Relaxed structures from a DFT study of the aqueous equilibrium [Co(NH3)5(H2O)]³⁺ + NH3 ⇌ [Co(NH3)6]³⁺ + H2O

They can include metastable forms and fragments. Learned potentials proposed many of the starting structures.

A dissolved species (1 Co, 18 H and 6 N atoms, charge +3, singlet), relaxed in B3LYP-D4 in a continuum of water:
25
pbc="F F F"
Co 0.001 -0.002 0
N -1.441 0.581 1.219
H -2.362 0.213 0.961
H -1.267 0.269 2.18
H -1.537 1.6 1.263
N -0.012 1.737 -0.936
H 0.736 2.367 -0.629
H -0.891 2.249 -0.812
H 0.108 1.621 -1.948
N 0.003 -1.785 0.853
H -0.849 -1.972 1.391
H 0.07 -2.532 0.154
H 0.789 -1.925 1.495
N 1.496 -0.61 -1.141
H 1.203 -1.255 -1.882
H 2.207 -1.108 -0.595
H 1.982 0.163 -1.607
N -1.345 -0.632 -1.305
H -0.957 -0.77 -2.243
H -1.782 -1.519 -1.038
H -2.109 0.044 -1.411
N 1.299 0.706 1.311
H 1.368 0.13 2.156
H 2.25 0.784 0.936
H 1.039 1.645 1.628

A dissolved species (1 Co, 18 H and 6 N atoms, charge +3, singlet), relaxed in B3LYP-D4 in a continuum of water:
25
pbc="F F F"
Co 0.001 -0.001 0.001
N -0.433 1.713 0.883
H -1.213 1.611 1.54
H -0.713 2.443 0.22
H 0.346 2.098 1.425
N 1.94 0.253 0.286
H 2.317 -0.341 1.031
H 2.192 1.217 0.529
H 2.474 0.025 -0.559
N 0.193 0.95 -1.72
H 0.749 1.805 -1.615
H 0.661 0.393 -2.442
H -0.706 1.242 -2.118
N -0.142 -0.877 1.767
H -1.107 -0.954 2.101
H 0.368 -0.354 2.486
H 0.245 -1.827 1.778
N -1.918 -0.287 -0.372
H -2.071 -0.586 -1.341
H -2.338 -1.012 0.217
H -2.484 0.557 -0.241
N 0.361 -1.754 -0.842
H -0.284 -2.473 -0.499
H 1.306 -2.103 -0.654
H 0.255 -1.739 -1.861

A dissolved species (1 Co, 18 H and 6 N atoms, charge +3, singlet), relaxed in B3LYP-D4 in a continuum of water:
25
pbc="F F F"
Co -0.001 -0.001 0.001
N 1.876 -0.568 0.247
H 2.292 -0.145 1.083
H 2.484 -0.316 -0.538
H 1.965 -1.583 0.367
N -0.457 -1.762 -0.773
H 0.346 -2.207 -1.229
H -0.807 -2.436 -0.085
H -1.183 -1.679 -1.492
N -1.889 0.565 -0.148
H -2.535 -0.23 -0.165
H -2.093 1.118 -0.985
H -2.17 1.142 0.652
N -0.426 -0.668 1.813
H 0.308 -1.272 2.198
H -0.568 0.082 2.497
H -1.286 -1.225 1.822
N 0.46 1.797 0.682
H 1.431 2.051 0.473
H 0.352 1.899 1.696
H -0.122 2.525 0.255
N 0.435 0.635 -1.82
H 0.749 -0.126 -2.431
H 1.193 1.325 -1.818
H -0.354 1.079 -2.299

A dissolved species (1 Co, 18 H and 6 N atoms, charge +3, singlet), relaxed in B3LYP-D4 in a continuum of water:
25
pbc="F F F"
Co 0.001 0.001 0
N -1.865 -0.056 -0.652
H -2.486 0.567 -0.126
H -1.94 0.233 -1.633
H -2.281 -0.991 -0.596
N -0.623 0.812 1.691
H -0.829 1.811 1.6
H 0.058 0.726 2.451
H -1.485 0.373 2.031
N -0.211 -1.802 0.781
H -0.66 -2.452 0.127
H -0.788 -1.804 1.627
H 0.682 -2.233 1.04
N 0.199 1.806 -0.779
H -0.704 2.258 -0.958
H 0.713 2.44 -0.158
H 0.703 1.808 -1.671
N 0.632 -0.813 -1.688
H 1.46 -0.334 -2.057
H 0.899 -1.796 -1.576
H -0.068 -0.788 -2.436
N 1.87 0.054 0.647
H 2.484 -0.582 0.128
H 1.947 -0.221 1.631
H 2.294 0.984 0.575

A dissolved species (1 Co, 18 H and 6 N atoms, charge +3, singlet), relaxed in B3LYP-D4 in a continuum of water:
25
pbc="F F F"
Co 0.001 0 -0.001
N 1.503 0.859 0.953
H 1.851 1.7 0.483
H 1.262 1.14 1.908
H 2.305 0.225 1.035
N -1.447 -0.949 -0.954
H -1.164 -1.9 -1.213
H -1.728 -0.489 -1.826
H -2.298 -1.048 -0.392
N -1.28 0.756 1.3
H -1.016 1.706 1.582
H -1.355 0.21 2.164
H -2.23 0.827 0.919
N -0.294 1.612 -1.105
H -1.286 1.741 -1.329
H 0.201 1.59 -2.002
H 0.004 2.472 -0.633
N 0.214 -1.606 1.128
H -0.691 -1.95 1.466
H 0.783 -1.436 1.964
H 0.651 -2.391 0.636
N 1.306 -0.673 -1.323
H 0.866 -1.015 -2.183
H 1.88 -1.443 -0.966
H 1.962 0.061 -1.611

A dissolved species (1 Co, 18 H and 6 N atoms, charge +3, singlet), relaxed in B3LYP-D4 in a continuum of water:
25
pbc="F F F"
Co -0.001 0.002 0
N -1.203 1.469 -0.557
H -1.291 1.553 -1.574
H -0.904 2.387 -0.214
H -2.154 1.329 -0.199
N -1.38 -1.321 -0.499
H -1.779 -1.805 0.312
H -0.998 -2.055 -1.105
H -2.169 -0.912 -1.008
N 1.443 1.269 0.463
H 1.32 2.191 0.032
H 1.531 1.431 1.471
H 2.356 0.928 0.147
N 1.126 -1.51 0.591
H 1.945 -1.215 1.132
H 1.481 -2.072 -0.189
H 0.603 -2.155 1.191
N -0.734 0.173 1.827
H -1.667 -0.24 1.925
H -0.145 -0.271 2.538
H -0.827 1.155 2.106
N 0.749 -0.077 -1.825
H 0.92 0.861 -2.203
H 0.131 -0.546 -2.494
H 1.647 -0.567 -1.867

A dissolved species (1 Co, 18 H and 6 N atoms, charge +3, singlet), relaxed in B3LYP-D4 in a continuum of water:
25
pbc="F F F"
Co 0.001 0.001 0.002
N -0.676 1.161 -1.447
H -0.976 2.083 -1.117
H 0.024 1.33 -2.176
H -1.486 0.75 -1.922
N 0.702 -1.161 1.438
H -0.03 -1.535 2.049
H 1.214 -1.97 1.073
H 1.358 -0.663 2.048
N -0.175 1.502 1.276
H 0.188 1.287 2.21
H -1.151 1.785 1.407
H 0.322 2.342 0.962
N 0.145 -1.499 -1.276
H -0.404 -1.346 -2.127
H -0.192 -2.38 -0.873
H 1.107 -1.676 -1.58
N -1.847 -0.543 0.447
H -2.075 -1.49 0.129
H -2.554 0.075 0.037
H -2.014 -0.533 1.458
N 1.853 0.541 -0.435
H 2.081 1.491 -0.126
H 2.556 -0.075 -0.013
H 2.031 0.522 -1.445

A dissolved species (1 Co, 18 H and 6 N atoms, charge +3, quintet), relaxed in B3LYP-D4 in a continuum of water:
25
pbc="F F F"
Co -0.033 0.019 0.01
N 1.839 -0.569 0.845
H 1.923 -0.341 1.84
H 2.627 -0.122 0.366
H 1.969 -1.582 0.76
N -1.858 0.399 -0.969
H -2.381 -0.46 -1.172
H -1.735 0.898 -1.856
H -2.454 0.982 -0.371
N 0.474 -1.244 -1.629
H 1.479 -1.203 -1.83
H 0.242 -2.224 -1.438
H -0.011 -0.982 -2.493
N 0.841 1.672 -1.007
H 1.736 1.945 -0.589
H 0.232 2.496 -0.976
H 1.024 1.47 -1.994
N -0.291 1.279 1.678
H -0.33 0.762 2.562
H -1.174 1.793 1.586
H 0.457 1.975 1.764
N -1.012 -1.531 1.085
H -0.44 -1.884 1.858
H -1.899 -1.214 1.486
H -1.224 -2.333 0.483

A dissolved species (1 Co, 18 H and 6 N atoms, charge +3, quintet), relaxed in B3LYP-D4 in a continuum of water:
25
pbc="F F F"
Co -0.04 0.009 0.004
N -1.685 -0.482 -1.214
H -1.841 -1.494 -1.273
H -2.539 -0.066 -0.826
H -1.587 -0.133 -2.173
N 1.128 -1.282 -1.222
H 2.078 -0.915 -1.336
H 1.211 -2.22 -0.819
H 0.737 -1.39 -2.163
N -0.645 -1.549 1.318
H -0.464 -2.473 0.914
H -0.146 -1.514 2.213
H -1.646 -1.503 1.529
N 0.428 1.627 -1.297
H 1.13 2.253 -0.89
H -0.398 2.196 -1.505
H 0.804 1.305 -2.195
N -0.974 1.409 1.271
H -1.923 1.599 0.93
H -1.057 1.079 2.237
H -0.476 2.305 1.296
N 1.735 0.279 1.15
H 2.402 0.896 0.676
H 2.208 -0.618 1.302
H 1.557 0.682 2.075

A dissolved species (1 Co, 18 H and 6 N atoms, charge +3, quintet), relaxed in B3LYP-D4 in a continuum of water:
25
pbc="F F F"
Co 0.011 0.017 -0.022
N -1.128 -1.146 -1.375
H -1.46 -2.014 -0.945
H -1.953 -0.651 -1.729
H -0.558 -1.408 -2.186
N 1.077 1.036 1.495
H 2.082 0.834 1.479
H 0.737 0.791 2.43
H 0.969 2.051 1.389
N 1.757 0.135 -1.208
H 2.112 1.093 -1.287
H 1.566 -0.196 -2.16
H 2.518 -0.442 -0.836
N 0.678 -1.827 0.821
H 1.044 -2.449 0.094
H 1.425 -1.7 1.51
H -0.08 -2.33 1.294
N -1.681 0.061 1.276
H -1.584 -0.582 2.068
H -2.55 -0.19 0.794
H -1.816 1 1.664
N -0.699 1.743 -1.012
H -1.708 1.874 -0.886
H -0.521 1.717 -2.021
H -0.239 2.583 -0.646

A dissolved species (1 Co, 18 H and 6 N atoms, charge +3, quintet), relaxed in B3LYP-D4 in a continuum of water:
25
pbc="F F F"
Co 0.012 0.034 -0.006
N -1.953 0.639 0.543
H -2.055 1.658 0.507
H -2.208 0.343 1.49
H -2.658 0.246 -0.089
N -0.72 -1.722 -0.961
H -0.742 -1.643 -1.982
H -1.671 -1.954 -0.657
H -0.127 -2.527 -0.738
N 0.149 -1.135 1.768
H -0.51 -1.92 1.756
H 1.087 -1.529 1.893
H -0.062 -0.585 2.607
N -0.28 1.067 -1.822
H 0.309 0.71 -2.581
H -0.045 2.057 -1.696
H -1.251 1.024 -2.145
N 1.978 -0.451 -0.654
H 2.509 0.384 -0.918
H 2.513 -0.93 0.077
H 1.969 -1.071 -1.47
N 0.828 1.61 1.125
H 1.724 1.358 1.555
H 0.999 2.421 0.52
H 0.204 1.917 1.878

A dissolved species (1 Co, 18 H and 6 N atoms, charge +3, quintet), relaxed in B3LYP-D4 in a continuum of water:
25
pbc="F F F"
Co 0.005 0.019 0.005
N -0.412 0.502 -2.027
H 0.221 0.014 -2.669
H -0.306 1.504 -2.209
H -1.365 0.243 -2.299
N 0.724 -1.871 -0.653
H 0.003 -2.372 -1.183
H 1.539 -1.788 -1.269
H 0.997 -2.473 0.13
N 1.964 0.768 -0.241
H 2.255 0.8 -1.223
H 2.024 1.724 0.125
H 2.659 0.209 0.263
N 0.528 -0.392 2.026
H 1.294 -1.07 2.084
H -0.252 -0.781 2.564
H 0.841 0.452 2.516
N -1.916 -0.841 0.306
H -1.89 -1.863 0.241
H -2.598 -0.51 -0.383
H -2.288 -0.61 1.233
N -0.892 1.836 0.591
H -0.216 2.604 0.517
H -1.692 2.08 -0.002
H -1.226 1.816 1.559

A dissolved species with 12 outer waters (1 Co, 42 H, 6 N and 12 O atoms, charge +3, singlet), relaxed in B3LYP-D4 in a continuum of water:
61
pbc="F F F"
Co -0.782 -0.461 -0.098
N -1.181 0.957 1.226
H -2.016 0.746 1.778
H -1.324 1.892 0.823
H -0.407 1.036 1.895
N 1.047 0.257 -0.296
H 1.703 -0.158 0.367
H 1.094 1.276 -0.157
H 1.435 0.072 -1.223
N -1.341 0.668 -1.619
H -1.417 1.658 -1.381
H -0.667 0.603 -2.395
H -2.249 0.392 -1.999
N -0.202 -1.597 1.412
H -0.99 -1.887 2.004
H 0.441 -1.072 2.016
H 0.291 -2.442 1.116
N -2.633 -1.132 0.097
H -2.807 -1.986 -0.447
H -2.849 -1.359 1.077
H -3.323 -0.438 -0.201
N -0.32 -1.901 -1.368
H -1.028 -2.645 -1.406
H 0.578 -2.331 -1.105
H -0.202 -1.552 -2.322
O 2.428 -2.685 -0.498
H 2.847 -3.559 -0.512
H 2.744 -2.251 0.334
O 0.983 3.032 -2.871
H 1.172 3.033 -1.906
H 0.971 2.087 -3.141
O 0.776 0.351 -3.688
H 1.53 -0.236 -3.43
H 0.669 0.245 -4.645
O 1.477 0.497 5.609
H 0.62 0.237 5.982
H 2.114 -0.112 6.017
O 3.285 -1.455 1.804
H 2.724 -0.771 2.243
H 4.155 -1.041 1.701
O -1.566 3.999 -2.594
H -0.669 3.618 -2.784
H -2.194 3.39 -3.011
O -1.457 3.771 0.12
H -1.825 4.542 0.576
H -1.606 3.925 -0.849
O 2.829 -1.216 -2.798
H 3.666 -0.737 -2.704
H 2.733 -1.736 -1.963
O 1.54 0.421 2.87
H 1.522 0.459 3.858
H 1.835 1.298 2.581
O -2.737 -1.921 2.991
H -3.207 -2.723 3.267
H -2.895 -1.282 3.704
O 1.197 3.178 -0.078
H 0.286 3.512 0.112
H 1.809 3.792 0.354
O -2.692 -3.748 -1.381
H -3.148 -3.952 -2.212
H -2.763 -4.558 -0.852

A dissolved species (1 Co, 17 H, 5 N and 1 O atoms, charge +3, singlet), relaxed in B3LYP-D4 in a continuum of water:
24
pbc="F F F"
Co 0.04 -0.037 0.039
N 0.924 -1.224 -1.259
H 0.471 -2.138 -1.357
H 0.964 -0.82 -2.2
H 1.892 -1.407 -0.975
N 1.088 1.489 -0.641
H 1.773 1.796 0.057
H 0.504 2.305 -0.854
H 1.614 1.28 -1.495
N -0.982 -1.558 0.755
H -1.306 -2.205 0.028
H -0.393 -2.103 1.393
H -1.817 -1.282 1.282
N -1.395 0.291 -1.222
H -1.207 1.078 -1.852
H -1.571 -0.524 -1.818
H -2.28 0.499 -0.746
N -0.764 1.207 1.338
H -1.465 0.781 1.952
H -1.224 2.003 0.883
H -0.043 1.602 1.951
O 1.476 -0.514 1.331
H 2.379 -0.206 1.141
H 1.321 -0.312 2.27

A dissolved species (1 Co, 17 H, 5 N and 1 O atoms, charge +3, singlet), relaxed in B3LYP-D4 in a continuum of water:
24
pbc="F F F"
Co 0.037 0.035 0.04
N -0.296 1.877 -0.569
H -0.068 2.025 -1.557
H -1.267 2.18 -0.449
H 0.288 2.521 -0.026
N -1.464 0.227 1.302
H -1.309 1.024 1.93
H -1.612 -0.59 1.903
H -2.355 0.405 0.828
N 1.564 -0.04 -1.207
H 2.23 0.714 -1.008
H 2.095 -0.915 -1.167
H 1.277 0.081 -2.184
N -1.162 -0.685 -1.303
H -1.871 -1.3 -0.888
H -1.669 0.044 -1.815
H -0.666 -1.247 -2.002
N 0.393 -1.799 0.66
H -0.447 -2.284 0.99
H 0.798 -2.396 -0.069
H 1.058 -1.791 1.441
O 1.257 0.783 1.425
H 1 0.626 2.351
H 2.188 0.505 1.374

A dissolved species (1 Co, 17 H, 5 N and 1 O atoms, charge +3, singlet), relaxed in B3LYP-D4 in a continuum of water:
24
pbc="F F F"
Co -0.062 0.004 0.017
N 0.4 1.882 -0.349
H -0.443 2.465 -0.343
H 1.043 2.284 0.34
H 0.843 2.011 -1.264
N 1.773 -0.495 -0.361
H 2.022 -0.343 -1.344
H 2.434 0.057 0.196
H 1.967 -1.48 -0.156
N -0.57 -0.267 -1.869
H -0.425 0.555 -2.462
H -1.562 -0.513 -1.95
H -0.05 -1.035 -2.306
N -0.562 -1.868 0.363
H -0.358 -2.494 -0.422
H -1.57 -1.92 0.536
H -0.098 -2.273 1.182
N 0.365 0.203 1.93
H -0.456 -0.011 2.507
H 0.67 1.143 2.198
H 1.104 -0.439 2.236
O -1.945 0.51 0.431
H -2.456 0.91 -0.295
H -2.065 1.114 1.184
